Relaxed structures: R-3 MgTiO3(01-12) on P63mc GaN(11-20)

1 cell of MgTiO3(01-12) on 1 of GaN(11-20), with [2-1-10] along [0001]; the film is strained by +2.7% and +1.2% in the plane and −1.5% along its normal. The learned potential PET-MAD placed the film on the substrate, for up to three pairs of terminations. DFT then relaxed up to 6 Å on each side of the interface, with the rest of the substrate held and the rest of the film rigid, and the same atoms of each slab alone.

The interface (24 Ga, 10 Mg, 24 N, 30 O and 10 Ti atoms), relaxed in r2SCAN+rVV10:
98
Lattice="5.1828 0 0 0 5.512 0 0 0 50.4" pbc="T T F"
N 3.25 0.934 7.309
N 0.658 4.575 7.309
Ga 5.057 0.725 7.537
Ga 2.465 4.783 7.535
N 0.642 1.835 8.896
Ga 2.592 1.857 8.857
N 3.233 3.675 8.896
Ga 5.181 3.653 8.857
N 3.223 0.927 10.485
Ga 5.177 0.911 10.513
N 0.632 4.583 10.485
Ga 2.586 4.6 10.513
N 0.639 1.837 12.08
Ga 2.591 1.837 12.08
Ga 0 3.675 12.08
N 3.23 3.675 12.08
Ga 0 0.919 13.671
N 3.23 0.919 13.671
N 0.639 4.593 13.671
Ga 2.591 4.593 13.671
N 0.639 1.837 15.262
Ga 2.591 1.837 15.262
Ga 0 3.675 15.262
N 3.23 3.675 15.262
Ga 0 0.919 16.853
N 3.23 0.919 16.853
N 0.639 4.593 16.853
Ga 2.591 4.593 16.853
N 0.639 1.837 18.445
Ga 2.591 1.837 18.445
Ga 0 3.675 18.445
N 3.23 3.675 18.445
Ga 0 0.917 20.038
N 3.231 0.918 20.032
N 0.638 4.594 20.032
Ga 2.588 4.596 20.021
N 0.642 1.83 21.637
Ga 2.595 1.845 21.615
N 3.226 3.675 21.59
Ga 5.172 3.667 21.61
Ga 0.011 0.896 23.232
N 3.249 0.903 23.202
N 0.631 4.582 23.205
Ga 2.575 4.595 23.184
Ga 2.631 1.893 24.719
Ga 5.104 3.641 24.736
N 3.18 3.675 24.689
N 0.698 1.788 24.839
O 5.039 4.683 26.322
O 3.695 1.694 26.381
Ti 0.299 1.047 26.677
Mg 3.037 3.967 26.74
O 1.372 2.479 27.427
O 1.943 5.471 27.498
Ti 2.909 1.37 28.224
Mg 0.404 4.091 28.22
O 4.641 0.637 28.514
O 3.675 3.331 28.604
O 2.239 1.54 29.955
O 1.263 4.253 30.041
Mg 0.371 0.732 30.334
Ti 2.965 3.502 30.337
O 3.98 4.893 31.037
O 4.542 2.338 31.145
Mg 2.952 0.992 31.843
Ti 0.38 3.724 31.85
O 2.092 2.989 32.155
O 1.083 0.181 32.251
O 4.845 3.903 33.572
O 3.838 1.092 33.669
Ti 0.366 0.357 33.972
Mg 2.978 3.087 33.979
O 1.387 1.739 34.681
O 1.952 4.706 34.78
Ti 2.971 0.577 35.486
Mg 0.36 3.357 35.479
O 4.683 5.354 35.791
O 3.674 2.546 35.887
O 2.254 0.756 37.209
O 1.246 3.457 37.305
Ti 2.957 2.722 37.609
Mg 0.387 5.452 37.615
O 3.979 4.104 38.317
O 4.539 1.535 38.399
Mg 2.962 0.218 39.092
Ti 0.367 2.922 39.112
O 2.085 2.194 39.431
O 1.107 4.899 39.554
O 4.831 3.056 40.797
O 3.856 0.223 40.893
Mg 2.911 2.411 41.291
Ti 0.499 5.008 41.307
O 1.357 0.979 42.019
O 1.864 3.917 42.163
Ti 3.181 5.478 42.59
Mg 0.232 2.566 42.694
O 4.598 4.449 43.006
O 3.712 1.608 43.103

The strained slab of R-3 MgTiO3(01-12) alone (10 Mg, 30 O and 10 Ti atoms), relaxed in r2SCAN+rVV10:
50
Lattice="5.1828 0 0 0 5.512 0 0 0 30.24" pbc="T T F"
O 4.822 4.82 6.748
O 3.913 1.984 6.841
Mg 3.111 3.87 7.149
Ti 0.152 0.959 7.261
O 1.463 2.514 7.681
O 1.982 5.451 7.836
Ti 2.835 1.426 8.533
Mg 0.428 4.019 8.554
O 4.662 0.702 8.96
O 3.697 3.38 9.048
O 2.232 1.54 10.29
O 1.252 4.24 10.413
Ti 2.97 3.514 10.734
Mg 0.377 0.716 10.757
O 3.98 4.9 11.448
O 4.537 2.331 11.547
Mg 2.952 0.984 12.231
Ti 0.38 3.715 12.238
O 2.092 2.98 12.543
O 1.083 0.172 12.639
O 4.845 3.895 13.961
O 3.838 1.084 14.057
Ti 0.366 0.348 14.361
Mg 2.978 3.079 14.367
O 1.387 1.731 15.069
O 1.952 4.698 15.168
Ti 2.971 0.568 15.874
Mg 0.36 3.349 15.867
O 4.683 5.345 16.179
O 3.674 2.537 16.275
O 2.254 0.748 17.597
O 1.246 3.449 17.693
Ti 2.957 2.713 17.997
Mg 0.387 5.444 18.004
O 3.979 4.096 18.705
O 4.539 1.527 18.787
Mg 2.962 0.21 19.48
Ti 0.367 2.914 19.5
O 2.085 2.186 19.819
O 1.107 4.891 19.942
O 4.831 3.048 21.185
O 3.856 0.215 21.281
Mg 2.911 2.402 21.679
Ti 0.499 5 21.695
O 1.357 0.971 22.407
O 1.864 3.908 22.551
Ti 3.181 5.469 22.978
Mg 0.232 2.557 23.083
O 4.598 4.441 23.394
O 3.712 1.6 23.491
